Relaxed point defects in BaSrCs2Si2Te6 (C2)

Each is one defect in a periodic cell, named by the atoms that it adds and removes. Nearby atoms may have rearranged, and its site needn't be the most stable one. Unless it was free, the lattice is the bulk crystal's, which may come from another functional.

One interstitial Te atom (Ba4Cs8Si8Sr4Te25, charge -1, atomic moments summing to 0.5 μB), relaxed in r2SCAN:
49
Lattice="-6.9254 -6.8869 9.5959 -6.9254 6.8869 9.5959 -9.2292 -6.8869 -9.5943" pbc="T T T"
Si -9.182 -6.836 -8.395
Cs -10.604 -4.302 -4.777
Te -13.268 -8.939 -2.071
Te -13.427 -4.809 -2.124
Te -9.734 -6.817 -1.902
Te -9.138 -2.106 -1.925
Si -12.174 -6.815 -1.233
Ba -12.111 -2.24 -0.069
Ba -16.08 -9.152 0.035
Sr -8.076 -4.666 0.066
Ba -4.04 -2.286 0.117
Si -12.289 -6.766 1.119
Si -8.047 -0.008 1.214
Te -11.397 -9.04 1.819
Te -10.96 -4.784 1.912
Te -14.981 -2.083 1.948
Te -14.744 -11.755 2.002
Te -14.634 -6.629 2.016
Te -7.022 -2.177 2.005
Te -10.462 0.165 1.96
Te -2.341 0.161 2.037
Te -8.948 -7.834 3.526
Cs -5.545 -4.348 4.803
Cs -17.515 -2.398 4.829
Cs -9.614 -2.427 4.814
Cs -9.532 2.507 4.829
Cs -13.477 -9.229 4.891
Cs -13.518 -4.302 4.873
Te -8.473 0.084 7.528
Te -20.739 -6.798 7.552
Te -8.241 -4.809 7.643
Te -12.21 2.051 7.642
Te -12.553 -6.76 7.659
Te -16.215 -4.822 7.671
Te -8.116 4.84 7.694
Te -12.121 -2.04 7.751
Si -10.849 0.051 8.411
Si -14.949 -6.858 8.457
Sr -19.058 -4.622 9.44
Sr -6.89 2.367 9.502
Sr -10.934 -4.529 9.642
Ba -15.045 -2.232 10.016
Si -10.729 0.099 10.757
Te -9.727 -2.074 11.604
Te -13.106 0.198 11.564
Te -9.427 2.076 11.631
Te -13.568 -5.009 11.684
Cs -12.556 -2.394 14.332
Si -13.884 0.053 18.034

One interstitial Te atom (Ba4Cs8Si8Sr4Te25, charge -3, atomic moments summing to 0.5 μB), relaxed in r2SCAN:
49
Lattice="-6.9254 -6.8869 9.5959 -6.9254 6.8869 9.5959 -9.2292 -6.8869 -9.5943" pbc="T T T"
Si -9.276 -6.911 -8.52
Cs -10.498 -4.451 -4.821
Te -13.08 -8.945 -2.086
Te -13.301 -4.974 -2.054
Te -9.612 -6.763 -1.907
Te -8.974 -2.25 -1.933
Si -11.975 -6.894 -0.907
Ba -12.13 -2.075 -0.464
Ba -15.958 -9.138 -0.073
Sr -16.01 -4.648 -0.062
Ba -4.084 -2.405 0.001
Sr -8.341 -4.767 0.515
Si -8.075 -0.012 1.148
Si -11.824 -6.9 1.583
Te -11.533 -9.637 1.732
Te -14.806 -11.851 1.825
Te -11.375 -4.174 1.811
Te -14.936 -2.078 1.771
Te -10.472 0.086 1.851
Te -14.605 -6.787 1.973
Te -6.924 -2.085 2.02
Te -2.43 0.047 1.964
Te -9.367 -6.979 2.908
Cs -13.503 -9.126 4.735
Cs -13.587 -4.402 4.74
Cs -5.558 -4.243 4.726
Cs -9.684 -2.5 4.706
Cs -9.686 2.665 4.653
Cs -17.393 -2.359 4.773
Te -20.958 -6.767 7.266
Te -8.516 0.095 7.423
Te -16.234 -4.947 7.543
Te -12.507 -6.752 7.625
Te -8.355 -4.836 7.568
Te -8.155 4.709 7.577
Te -12.14 -2.107 7.744
Te -12.33 1.929 7.668
Si -7.108 -6.891 8.31
Si -14.913 -6.927 8.388
Si -10.868 -0.005 8.401
Sr -19.126 -4.81 9.212
Sr -10.957 -4.536 9.654
Ba -15.239 -2.232 9.967
Si -10.694 -0.003 10.763
Te -13.667 -4.939 11.619
Te -9.601 -2.161 11.566
Te -13.052 0.047 11.629
Te -9.455 2.06 11.575
Cs -12.484 -2.561 14.309

Cs in place of one Sr atom (Ba4Cs9Si8Sr3Te24, charge -1), relaxed in r2SCAN:
48
Lattice="-6.9254 -6.8869 9.5959 -6.9254 6.8869 9.5959 -9.2292 -6.8869 -9.5943" pbc="T T T"
Si -9.19 -6.76 -8.421
Cs -10.509 -4.39 -4.842
Te -13.156 -4.915 -2.146
Te -13.211 -9.009 -1.982
Te -9.593 -6.929 -2.01
Te -9.181 -2.169 -1.971
Si -11.996 -6.926 -1.209
Sr -8.078 -4.68 -0.014
Ba -12.124 -2.336 -0.014
Ba -4.031 -2.336 -0.004
Si -12.029 -6.945 1.169
Si -8.069 -0.031 1.171
Te -14.904 -11.546 1.896
Te -6.976 -2.171 1.947
Te -10.903 -9.066 1.964
Te -10.761 -4.921 1.988
Te -10.464 0.087 1.977
Te -2.373 0.103 1.971
Te -14.335 -6.902 2.134
Te -14.82 -1.767 2.182
Cs -17.619 -2.452 4.735
Cs -9.641 -2.521 4.738
Cs -13.445 -9.394 4.833
Cs -13.609 -4.365 4.781
Cs -5.633 -4.385 4.821
Cs -9.477 2.514 4.798
Te -8.743 -0.032 7.439
Te -8.276 5.128 7.38
Te -16.38 -4.98 7.537
Te -20.715 -6.792 7.596
Te -12.618 -6.806 7.599
Te -12.19 -2.179 7.612
Te -12.314 1.966 7.586
Te -8.169 -4.65 7.678
Si -15.014 -6.917 8.404
Si -6.972 -6.76 8.392
Si -11.05 -0.064 8.402
Sr -19.075 -4.604 9.587
Sr -10.932 -4.603 9.572
Ba -15.005 -2.479 9.59
Ba -6.926 -2.045 9.59
Cs -6.93 2.433 9.555
Si -11.08 -0.042 10.781
Te -13.622 -4.982 11.63
Te -9.877 -2.131 11.556
Te -13.482 -0.032 11.583
Te -9.909 1.966 11.714
Cs -12.39 -2.456 14.439

Cs in place of one Si atom (Ba4Cs9Si7Sr4Te24, charge +1), loosely relaxed in r2SCAN:
48
Lattice="-6.9254 -6.8869 9.5959 -6.9254 6.8869 9.5959 -9.2292 -6.8869 -9.5943" pbc="T T T"
Cs -10.637 -4.081 -4.908
Te -9.721 -6.766 -2.209
Te -13.468 -4.927 -2.175
Te -13.23 -8.992 -2.1
Te -9.273 -2.14 -1.969
Si -12.099 -6.871 -1.327
Sr -8.076 -4.614 -0.092
Ba -12.299 -2.362 -0.067
Ba -4.053 -2.332 0.221
Si -11.968 -6.834 1.059
Si -8.255 -0.013 1.294
Te -1.796 0.272 1.341
Te -10.722 -4.821 1.855
Te -10.714 -8.783 2.011
Te -14.422 -6.898 2.02
Te -7.095 -2.139 2.034
Te -10.706 0.104 2.021
Te -14.596 -9.948 2.215
Te -14.699 -3.549 2.154
Cs -14.462 0.082 3.197
Cs -17.486 -2.744 4.72
Cs -9.688 -2.394 4.659
Cs -9.581 2.5 4.773
Cs -5.561 -4.556 4.859
Cs -12.978 -4.791 5.026
Cs -12.961 -8.995 5.207
Te -8.83 -5.118 7.177
Te -8.655 -0.018 7.424
Te -12.169 -2.091 7.527
Te -12.255 2.022 7.583
Te -8.214 4.669 7.636
Te -16.486 -4.949 7.657
Te -12.749 -6.828 8.053
Si -11.006 -0.019 8.357
Te -21.358 -6.456 8.545
Si -15.211 -6.916 8.552
Si -7.706 -6.846 8.618
Ba -7.159 -2.701 9.082
Ba -15.02 -2.3 9.442
Sr -7.045 2.051 9.377
Sr -11.121 -4.544 9.66
Sr -19.075 -4.258 9.787
Si -11.011 -0.04 10.709
Te -9.832 -2.13 11.452
Te -13.4 0.061 11.51
Te -13.88 -4.867 11.647
Te -9.647 1.876 11.583
Cs -12.509 -2.394 14.343

Cs in place of one Si atom (Ba4Cs9Si7Sr4Te24, charge +3), loosely relaxed in r2SCAN:
48
Lattice="-6.9254 -6.8869 9.5959 -6.9254 6.8869 9.5959 -9.2292 -6.8869 -9.5943" pbc="T T T"
Cs -10.768 -4.17 -4.882
Te -13.367 -8.975 -2.162
Te -9.809 -6.791 -2.152
Te -13.528 -4.856 -2.239
Te -9.356 -2.033 -1.971
Si -12.239 -6.853 -1.448
Sr -8.058 -4.55 -0.172
Ba -12.161 -2.493 0.025
Ba -4.033 -2.284 0.381
Si -12.268 -6.747 0.914
Si -8.227 0.035 1.252
Te -1.51 0.293 1.376
Te -11.626 -9.051 1.904
Te -10.583 -5.241 1.926
Te -10.693 0.191 1.892
Te -13.926 -10.63 2.006
Te -14.596 -6.38 1.967
Te -7.157 -2.138 1.982
Te -14.751 -3.613 2.157
Cs -13.8 -0.074 4.531
Cs -17.612 -2.603 4.669
Cs -9.656 -2.371 4.675
Cs -9.584 2.512 4.735
Cs -5.595 -4.525 4.846
Cs -12.804 -4.809 5.105
Cs -13.468 -8.945 5.23
Te -8.643 -4.867 7.336
Te -16.111 -4.825 7.435
Te -8.672 -0.075 7.438
Te -8.522 4.841 7.506
Te -12.287 -2.067 7.639
Te -12.214 2.08 7.582
Te -12.607 -6.922 8.037
Te -21.27 -6.904 8.184
Si -11.016 -0.004 8.374
Si -15.084 -6.867 8.5
Si -7.631 -6.83 8.562
Sr -18.973 -4.723 9.103
Sr -7.197 2.282 9.133
Ba -7.11 -2.529 9.377
Ba -15.134 -2.255 9.637
Sr -11.072 -4.567 9.706
Si -10.993 0.014 10.729
Te -9.883 -2.107 11.528
Te -13.397 0.183 11.494
Te -9.532 1.879 11.574
Te -13.857 -4.848 11.676
Cs -12.502 -2.171 14.44

Cs in place of one Si atom (Ba4Cs9Si7Sr4Te24, charge -1), relaxed in r2SCAN:
48
Lattice="-6.9254 -6.8869 9.5959 -6.9254 6.8869 9.5959 -9.2292 -6.8869 -9.5943" pbc="T T T"
Cs -10.722 -4.394 -5.042
Te -9.714 -6.804 -2.154
Te -13.44 -4.896 -2.115
Te -13.215 -9.042 -2.018
Te -9.351 -2.134 -1.99
Si -12.117 -6.886 -1.298
Sr -8.141 -4.593 -0.094
Ba -4.033 -2.256 0.019
Sr -16.127 -4.635 0.07
Ba -12.391 -2.232 0.051
Si -12.076 -6.867 1.063
Si -8.15 -0.009 1.202
Te -1.863 0.255 1.196
Te -14.484 -6.969 1.763
Te -10.814 -4.832 1.865
Te -6.992 -2.143 1.932
Te -10.796 -8.845 1.97
Te -14.967 -2.508 2.127
Te -10.535 0.094 2.055
Te -14.65 -11.332 2.34
Cs -17.665 -2.518 4.627
Cs -13.744 -0.13 4.64
Cs -13.538 -4.738 4.652
Cs -9.551 -2.421 4.706
Cs -13.451 -9.007 4.8
Cs -5.566 -4.435 4.828
Cs -9.502 2.563 4.777
Te -8.641 -4.958 7.211
Te -12.144 -2.085 7.527
Te -12.265 2.046 7.549
Te -16.541 -4.949 7.616
Te -8.573 0.042 7.594
Te -8.158 4.676 7.576
Te -12.757 -6.772 7.746
Te -21.245 -6.535 8.096
Si -15.184 -6.908 8.439
Si -10.968 0.015 8.355
Si -7.591 -6.829 8.543
Sr -11.048 -4.565 9.502
Ba -15.044 -2.371 9.473
Ba -6.931 -2.678 9.552
Sr -19.177 -4.479 9.874
Si -11.051 -0.005 10.71
Te -9.915 -2.123 11.469
Te -13.447 0.071 11.5
Te -13.725 -4.901 11.59
Te -9.742 1.966 11.568
Cs -12.369 -2.219 14.485

Cs in place of one Si atom (Ba4Cs9Si7Sr4Te24, charge -3), loosely relaxed in r2SCAN:
48
Lattice="-6.9254 -6.8869 9.5959 -6.9254 6.8869 9.5959 -9.2292 -6.8869 -9.5943" pbc="T T T"
Cs -10.814 -4.424 -5.096
Te -9.721 -6.784 -2.136
Te -13.44 -4.899 -2.113
Te -13.221 -9.024 -2.021
Te -9.306 -2.121 -2.026
Si -12.129 -6.881 -1.291
Sr -8.151 -4.555 -0.094
Ba -12.355 -2.211 -0.007
Ba -3.991 -2.243 -0.02
Si -12.081 -6.876 1.073
Si -8.143 -0.002 1.18
Te -2.514 0.136 1.719
Te -14.489 -6.884 1.79
Te -10.872 -8.921 1.926
Te -10.8 -4.865 1.901
Te -7.014 -2.144 1.922
Te -14.73 -11.434 2.149
Te -14.99 -2.436 2.067
Te -10.515 0.085 2.073
Cs -17.844 -2.303 4.463
Cs -13.761 -0.114 4.588
Cs -13.536 -9.096 4.712
Cs -13.643 -4.643 4.661
Cs -9.488 -2.575 4.811
Cs -9.434 2.629 4.834
Cs -5.558 -4.489 4.909
Te -8.408 -4.93 7.51
Te -12.187 -2.108 7.514
Te -12.335 2.014 7.503
Te -12.725 -6.814 7.631
Te -20.622 -6.675 7.65
Te -16.397 -4.879 7.561
Te -8.627 0.039 7.563
Te -8.112 4.724 7.651
Si -11.022 0 8.328
Si -15.13 -6.889 8.401
Si -7.219 -6.875 9.109
Sr -10.992 -4.664 9.506
Ba -15.044 -2.343 9.504
Ba -6.966 -2.537 9.554
Sr -6.942 2.328 9.589
Sr -19.175 -4.608 9.685
Si -11.071 -0.004 10.69
Te -9.993 -2.136 11.46
Te -13.468 0.118 11.49
Te -9.74 1.939 11.546
Te -13.779 -4.865 11.563
Cs -12.39 -2.152 14.561

Cs in place of one Si atom (Ba4Cs9Si7Sr4Te24, charge +2, atomic moments summing to 0.5 μB), loosely relaxed in r2SCAN:
48
Lattice="-6.9254 -6.8869 9.5959 -6.9254 6.8869 9.5959 -9.2292 -6.8869 -9.5943" pbc="T T T"
Cs -10.777 -4.16 -4.885
Te -9.755 -6.784 -2.181
Te -13.228 -9.061 -2.138
Te -13.54 -4.944 -2.128
Te -9.143 -2.206 -2.039
Si -12.162 -6.911 -1.39
Ba -12.279 -2.045 -0.394
Sr -8.221 -4.653 0.012
Ba -4.056 -2.251 0.168
Si -12.054 -6.956 0.972
Si -8.235 -0.014 1.258
Te -1.702 0.269 1.391
Te -11.373 -4.689 1.827
Te -10.597 -8.711 1.965
Te -14.433 -7.359 1.963
Te -7.1 -2.155 1.982
Te -10.667 0.093 2.026
Te -14.521 -2.859 2.059
Te -14.639 -10.132 2.212
Cs -13.786 0.165 4.444
Cs -17.576 -2.592 4.615
Cs -9.67 -2.552 4.64
Cs -5.561 -4.565 4.748
Cs -9.405 2.47 4.824
Cs -13.701 -4.795 5.029
Cs -12.768 -8.994 5.156
Te -8.92 -5.253 7.177
Te -12.107 -2.089 7.462
Te -8.597 0.003 7.486
Te -16.607 -5.038 7.607
Te -12.295 2.042 7.656
Te -8.076 4.584 7.745
Te -12.742 -6.712 7.927
Si -10.97 0 8.34
Te -21.375 -6.26 8.354
Si -15.187 -6.931 8.496
Si -7.668 -6.875 8.644
Ba -7.163 -2.83 8.982
Ba -14.969 -2.405 9.346
Sr -6.968 2.043 9.599
Sr -11.069 -4.561 9.678
Sr -19.024 -4.287 9.793
Si -11.005 -0.053 10.691
Te -9.756 -2.107 11.424
Te -13.412 -0.021 11.467
Te -13.832 -4.884 11.609
Te -9.714 1.931 11.57
Cs -12.481 -2.295 14.349

Cs in place of one Si atom (Ba4Cs9Si7Sr4Te24, charge -2, atomic moments summing to 0.5 μB), relaxed in r2SCAN:
48
Lattice="-6.9254 -6.8869 9.5959 -6.9254 6.8869 9.5959 -9.2292 -6.8869 -9.5943" pbc="T T T"
Cs -10.781 -4.437 -5.098
Te -9.713 -6.789 -2.149
Te -13.439 -4.904 -2.11
Te -13.213 -9.035 -2.02
Te -9.326 -2.126 -2.01
Si -12.116 -6.888 -1.291
Sr -8.148 -4.575 -0.092
Sr -16.15 -4.567 0.029
Ba -12.344 -2.257 0.043
Ba -4.041 -2.276 -0.017
Si -12.073 -6.878 1.073
Si -8.144 -0.008 1.191
Te -2.205 0.154 1.452
Te -14.481 -6.894 1.783
Te -10.848 -8.907 1.937
Te -10.784 -4.878 1.914
Te -7.004 -2.145 1.936
Te -14.959 -2.462 2.099
Te -10.522 0.083 2.072
Te -14.715 -11.37 2.229
Cs -17.788 -2.293 4.464
Cs -13.688 -0.108 4.578
Cs -13.505 -9.05 4.745
Cs -13.619 -4.671 4.682
Cs -9.507 -2.517 4.774
Cs -9.472 2.6 4.798
Cs -5.524 -4.487 4.888
Te -8.469 -4.928 7.416
Te -12.164 -2.1 7.52
Te -12.32 2.022 7.514
Te -16.479 -4.918 7.584
Te -8.612 0.06 7.578
Te -8.155 4.721 7.61
Te -12.742 -6.794 7.688
Te -20.936 -6.666 7.876
Si -11.007 0.01 8.341
Si -15.159 -6.895 8.42
Si -7.386 -6.857 8.825
Sr -11.023 -4.62 9.511
Ba -15.05 -2.358 9.486
Ba -6.946 -2.548 9.569
Sr -19.196 -4.567 9.77
Si -11.069 -0.001 10.701
Te -9.964 -2.127 11.466
Te -13.463 0.098 11.5
Te -13.754 -4.883 11.576
Te -9.738 1.951 11.556
Cs -12.371 -2.19 14.541

Cs in place of one Te atom (Ba4Cs9Si8Sr4Te23, charge +1), loosely relaxed in r2SCAN:
48
Lattice="-6.9254 -6.8869 9.5959 -6.9254 6.8869 9.5959 -9.2292 -6.8869 -9.5943" pbc="T T T"
Si -9.037 -6.482 -8.362
Cs -11.01 -4.23 -4.789
Te -9.782 -6.783 -2.13
Te -9.254 -2.063 -2.06
Te -13.315 -9.037 -2.016
Te -13.55 -4.932 -2.031
Si -12.183 -6.906 -1.266
Sr -8.107 -4.558 -0.13
Ba -12.159 -2.366 -0.038
Ba -4.007 -2.161 0.046
Si -12.137 -6.951 1.094
Si -8.112 0.042 1.125
Te -11.103 -9.135 1.865
Te -14.537 -6.859 1.9
Te -10.78 -4.999 1.932
Te -7.023 -2.105 1.876
Te -15.05 -1.984 1.9
Te -2.324 0.294 1.924
Te -10.527 0.124 1.96
Cs -17.791 -2.373 4.629
Cs -13.657 0.17 4.596
Cs -13.587 -4.44 4.653
Cs -13.456 -9.034 4.839
Cs -5.521 -4.393 4.754
Cs -9.439 -2.535 4.768
Cs -9.34 2.581 4.779
Te -16.29 -4.832 7.448
Te -8.262 -4.912 7.524
Te -12.145 -2.037 7.501
Te -12.197 2.15 7.54
Te -20.697 -6.81 7.573
Te -12.639 -6.717 7.608
Te -8.569 0.078 7.578
Te -8.054 4.787 7.667
Si -10.978 0.062 8.33
Si -15.052 -6.839 8.355
Sr -18.956 -4.656 9.355
Sr -10.975 -4.55 9.514
Ba -15.046 -2.279 9.548
Ba -6.991 -2.395 9.552
Sr -6.971 2.315 9.61
Si -11.021 0.057 10.688
Te -13.7 -4.869 11.526
Te -9.922 -2.074 11.471
Te -13.415 0.174 11.475
Te -9.706 2.022 11.546
Cs -12.512 -2.276 14.339
Si -13.856 0.026 18.102

Cs in place of one Te atom (Ba4Cs9Si8Sr4Te23, charge +3), relaxed in r2SCAN:
48
Lattice="-6.9254 -6.8869 9.5959 -6.9254 6.8869 9.5959 -9.2292 -6.8869 -9.5943" pbc="T T T"
Cs -10.961 -4.198 -4.707
Te -9.77 -6.798 -2.108
Te -9.209 -2.045 -2.055
Te -13.306 -9.012 -1.998
Te -13.513 -4.898 -2.018
Si -12.165 -6.89 -1.241
Sr -8.121 -4.585 -0.111
Ba -12.041 -2.362 -0.047
Sr -16.112 -4.681 0.073
Ba -4.184 -2.334 0.158
Si -16.634 -0.742 0.7
Si -12.099 -6.921 1.117
Si -8.123 0.053 1.158
Te -11.031 -9.077 1.895
Te -15.003 -2.124 1.949
Te -7.12 -2.125 1.92
Te -14.487 -6.872 1.963
Te -10.761 -4.958 1.954
Te -2.391 0.105 2.001
Te -10.555 0.179 1.957
Cs -5.499 -4.265 4.704
Cs -9.412 2.642 4.749
Cs -13.403 -4.571 4.76
Cs -17.719 -2.569 4.782
Cs -9.472 -2.402 4.753
Cs -13.434 -9.066 4.873
Cs -13.731 0.014 4.852
Te -16.127 -4.806 7.455
Te -8.247 -4.791 7.542
Te -8.559 0.208 7.522
Te -12.239 2.068 7.544
Te -20.599 -6.714 7.566
Te -12.054 -2.073 7.566
Te -12.56 -6.812 7.673
Te -8.052 4.893 7.98
Si -6.786 -6.603 8.334
Si -14.986 -6.85 8.392
Si -10.931 0.056 8.376
Sr -18.754 -4.53 9.323
Ba -7.021 -2.138 9.471
Sr -11.017 -4.578 9.579
Ba -14.958 -2.247 9.609
Si -10.957 0.04 10.736
Te -9.881 -2.117 11.518
Te -13.344 0.202 11.523
Te -13.687 -4.892 11.606
Te -9.597 1.971 11.602
Cs -12.513 -2.294 14.35

Cs in place of one Te atom (Ba4Cs9Si8Sr4Te23, charge -1), relaxed in r2SCAN:
48
Lattice="-6.9254 -6.8869 9.5959 -6.9254 6.8869 9.5959 -9.2292 -6.8869 -9.5943" pbc="T T T"
Si -9.223 -6.87 -8.48
Cs -10.633 -4.245 -4.868
Te -13.576 -4.83 -2.354
Te -9.684 -6.682 -2.085
Te -13.228 -8.836 -2.037
Te -9.136 -2.039 -2.018
Si -12.113 -6.651 -1.239
Ba -12.102 -2.524 -0.273
Sr -8.017 -4.509 -0.055
Ba -4.023 -2.226 -0.058
Ba -16.051 -9.13 0.047
Si -11.84 -6.919 1.095
Si -8.288 0.017 1.39
Te -14.359 -6.678 1.805
Te -14.814 -11.784 1.926
Te -14.944 -2.092 1.888
Te -6.826 -2.111 1.909
Te -2.368 0.143 1.935
Te -10.72 -4.685 1.957
Cs -12.518 0.165 4.173
Cs -13.35 -9.029 4.689
Cs -5.353 -4.294 4.702
Cs -9.271 -2.634 4.748
Cs -13.611 -4.477 4.763
Cs -17.558 -2.374 4.792
Cs -8.617 2.241 4.89
Te -20.648 -6.844 7.511
Te -12.261 -2.052 7.54
Te -12.167 2.069 7.494
Te -12.599 -6.726 7.592
Te -16.282 -4.854 7.61
Te -8.111 -4.838 7.57
Te -8.596 -0.082 7.626
Te -8.032 4.805 7.556
Si -11.019 -0.016 8.344
Si -14.969 -6.833 8.601
Sr -19.12 -4.537 9.341
Sr -10.961 -4.519 9.455
Sr -6.91 2.273 9.494
Ba -15.507 -2.304 9.965
Si -10.981 0.02 10.7
Te -13.538 -4.891 11.413
Te -9.821 -2.089 11.466
Te -13.363 0.156 11.525
Te -9.627 2.008 11.492
Te -17.85 -3.686 12.03
Cs -12.381 -2.306 14.203
Si -13.804 0.001 17.952

Cs in place of one Te atom (Ba4Cs9Si8Sr4Te23, charge -3), loosely relaxed in r2SCAN:
48
Lattice="-6.9254 -6.8869 9.5959 -6.9254 6.8869 9.5959 -9.2292 -6.8869 -9.5943" pbc="T T T"
Si -9.056 -6.531 -8.478
Cs -10.983 -4.124 -4.667
Te -9.136 -2.02 -2.069
Te -9.871 -6.753 -1.913
Te -13.268 -8.97 -1.806
Te -13.428 -4.873 -1.829
Si -12.194 -6.853 -0.744
Sr -8.003 -4.452 -0.076
Ba -3.824 -2.132 -0.071
Ba -12.119 -2.134 0.182
Si -8.135 0.029 1.23
Si -12.118 -6.875 1.735
Te -10.738 -9.205 1.842
Te -6.642 -2.056 1.803
Te -10.527 -4.586 1.917
Te -15.311 -2.08 1.871
Te -2.331 0.396 1.915
Te -15.132 -7.044 1.969
Te -11.881 0.373 2.474
Cs -9.494 -1.991 4.296
Cs -13.464 -4.643 4.36
Cs -9.367 2.267 4.435
Cs -13.313 -9.126 4.532
Cs -5.613 -4.319 4.717
Cs -17.881 -2.421 4.736
Cs -14.328 0.067 4.91
Te -12.465 -6.774 7.392
Te -8.298 -4.992 7.354
Te -16.161 -4.892 7.441
Te -12.08 -2.033 7.363
Te -12.142 2.093 7.449
Te -20.7 -6.76 7.493
Te -7.997 4.671 7.452
Te -8.493 -0.014 7.567
Si -10.915 0.032 8.274
Si -14.818 -6.855 8.438
Sr -10.944 -4.551 9.37
Sr -18.824 -4.652 9.502
Ba -14.94 -2.324 9.498
Ba -6.965 -2.569 9.573
Sr -6.952 2.186 9.604
Si -10.994 0.04 10.644
Te -13.471 -4.855 11.404
Te -9.936 -2.116 11.414
Te -13.379 0.128 11.451
Te -9.742 2.038 11.51
Cs -12.487 -2.386 14.247
Si -13.882 -0.049 17.961

Cs in place of one Te atom (Ba4Cs9Si8Sr4Te23, charge +2, atomic moments summing to 0.4 μB), loosely relaxed in r2SCAN:
48
Lattice="-6.9254 -6.8869 9.5959 -6.9254 6.8869 9.5959 -9.2292 -6.8869 -9.5943" pbc="T T T"
Si -9.318 -6.899 -8.461
Cs -10.996 -4.128 -4.718
Te -9.783 -6.758 -2.123
Te -13.304 -9.024 -2.039
Te -13.549 -4.909 -2.037
Te -9.226 -2.041 -2.042
Si -12.185 -6.887 -1.276
Sr -8.101 -4.544 -0.106
Ba -12.118 -2.371 -0.04
Ba -4.025 -2.208 0.042
Si -12.138 -6.931 1.081
Si -8.105 0.058 1.133
Te -11.116 -9.12 1.842
Te -14.536 -6.832 1.892
Te -10.774 -4.989 1.933
Te -7.01 -2.082 1.883
Te -10.536 0.135 1.933
Te -15.049 -2.076 1.965
Te -2.4 0.256 2.048
Cs -13.488 -4.504 4.694
Cs -5.523 -4.366 4.742
Cs -17.759 -2.475 4.722
Cs -9.441 -2.494 4.739
Cs -13.722 0.089 4.732
Cs -9.407 2.621 4.701
Cs -13.45 -9.008 4.845
Te -16.2 -4.804 7.434
Te -12.103 -2.055 7.546
Te -8.593 0.165 7.505
Te -20.726 -6.802 7.626
Te -12.593 -6.731 7.64
Te -8.276 -4.903 7.57
Te -12.217 2.164 7.557
Te -8.082 4.758 7.59
Si -10.977 0.085 8.331
Si -15.011 -6.827 8.369
Sr -18.859 -4.616 9.293
Ba -7.016 -2.227 9.436
Sr -11.004 -4.533 9.547
Ba -15.03 -2.238 9.568
Sr -6.97 2.301 9.575
Si -10.993 0.072 10.689
Te -13.702 -4.848 11.541
Te -9.882 -2.06 11.461
Te -13.383 0.184 11.478
Te -9.667 2.024 11.553
Cs -12.499 -2.3 14.301
Si -13.902 -0.01 17.977

Ba in place of one Si atom (Ba5Cs8Si7Sr4Te24, charge +2), relaxed in r2SCAN:
48
Lattice="-6.9254 -6.8869 9.5959 -6.9254 6.8869 9.5959 -9.2292 -6.8869 -9.5943" pbc="T T T"
Cs -10.622 -4.21 -4.906
Te -13.484 -4.917 -2.275
Te -9.722 -6.803 -2.193
Te -9.121 -2.095 -2.108
Te -13.321 -8.934 -1.975
Si -12.103 -6.818 -1.345
Ba -12.019 -2.454 -0.312
Sr -8.023 -4.606 -0.173
Ba -4.147 -2.44 0.248
Si -11.908 -6.66 1.014
Si -8.271 -0.052 1.268
Te -1.752 0.002 1.394
Te -14.355 -6.412 1.946
Te -10.609 -4.731 1.87
Te -10.773 0.036 1.935
Te -10.881 -8.713 1.982
Te -14.625 -3.617 2.03
Te -7.164 -2.176 2.04
Ba -14.564 -0.158 2.332
Te -14.529 -10.752 2.391
Cs -9.736 -2.386 4.733
Cs -9.736 2.412 4.706
Cs -17.631 -2.745 4.844
Cs -5.638 -4.42 4.942
Cs -13.043 -8.976 5.098
Cs -13.165 -4.661 5.219
Te -8.634 -0.069 7.443
Te -8.645 -4.849 7.492
Te -8.483 4.803 7.458
Te -12.219 1.976 7.574
Te -16.373 -4.88 7.68
Te -12.149 -2.137 7.696
Te -12.646 -6.813 8.055
Si -10.969 -0.037 8.415
Si -15.117 -6.887 8.525
Te -21.301 -6.786 8.451
Si -7.708 -6.88 8.602
Sr -7.133 2.243 9.109
Ba -7.077 -2.425 9.55
Ba -15.013 -2.236 9.606
Sr -19.066 -4.303 9.742
Sr -11.093 -4.574 9.811
Si -10.947 0.006 10.769
Te -13.335 0.221 11.549
Te -9.901 -2.117 11.636
Te -9.474 1.878 11.571
Te -13.932 -4.917 11.7
Cs -12.611 -2.32 14.371

Ba in place of one Si atom (Ba5Cs8Si7Sr4Te24, charge -2), loosely relaxed in r2SCAN:
48
Lattice="-6.9254 -6.8869 9.5959 -6.9254 6.8869 9.5959 -9.2292 -6.8869 -9.5943" pbc="T T T"
Ba -9.342 -6.923 -7.813
Cs -10.704 -4.2 -4.814
Te -9.702 -6.766 -2.149
Te -13.427 -4.909 -2.093
Te -13.197 -9.011 -2.032
Te -9.192 -2.121 -2.003
Si -12.079 -6.878 -1.272
Sr -8.071 -4.605 -0.082
Ba -12.206 -2.295 -0.061
Sr -16.088 -4.632 -0.01
Ba -3.991 -2.28 0.13
Si -12.04 -6.883 1.089
Si -8.173 0.009 1.189
Te -10.8 -8.926 1.895
Te -14.422 -6.89 1.87
Te -10.715 -4.885 1.89
Te -7.072 -2.143 1.921
Te -10.571 0.081 1.972
Te -14.503 -11.15 2.226
Te -14.668 -2.787 2.207
Te -3.308 0.069 2.534
Cs -5.555 -4.277 4.739
Cs -9.613 -2.379 4.729
Cs -17.585 -2.629 4.791
Cs -9.631 2.523 4.775
Cs -13.318 -9.061 4.897
Cs -13.264 -4.68 4.886
Te -20.575 -6.724 7.353
Te -8.37 -4.865 7.386
Te -16.311 -4.915 7.556
Te -12.021 -2.158 7.638
Te -8.552 0.102 7.556
Te -12.257 1.996 7.595
Te -8.063 4.737 7.571
Te -12.604 -6.812 7.766
Si -15.037 -6.894 8.439
Si -10.932 -0.004 8.388
Ba -14.975 -2.278 9.449
Ba -6.897 -2.391 9.521
Sr -19.068 -4.552 9.619
Sr -10.979 -4.681 9.756
Si -10.94 -0.003 10.742
Te -9.82 -2.112 11.542
Te -13.342 0.097 11.532
Te -13.906 -4.806 11.571
Te -9.602 1.946 11.599
Cs -12.459 -2.444 14.355
Si -13.796 0.086 17.865
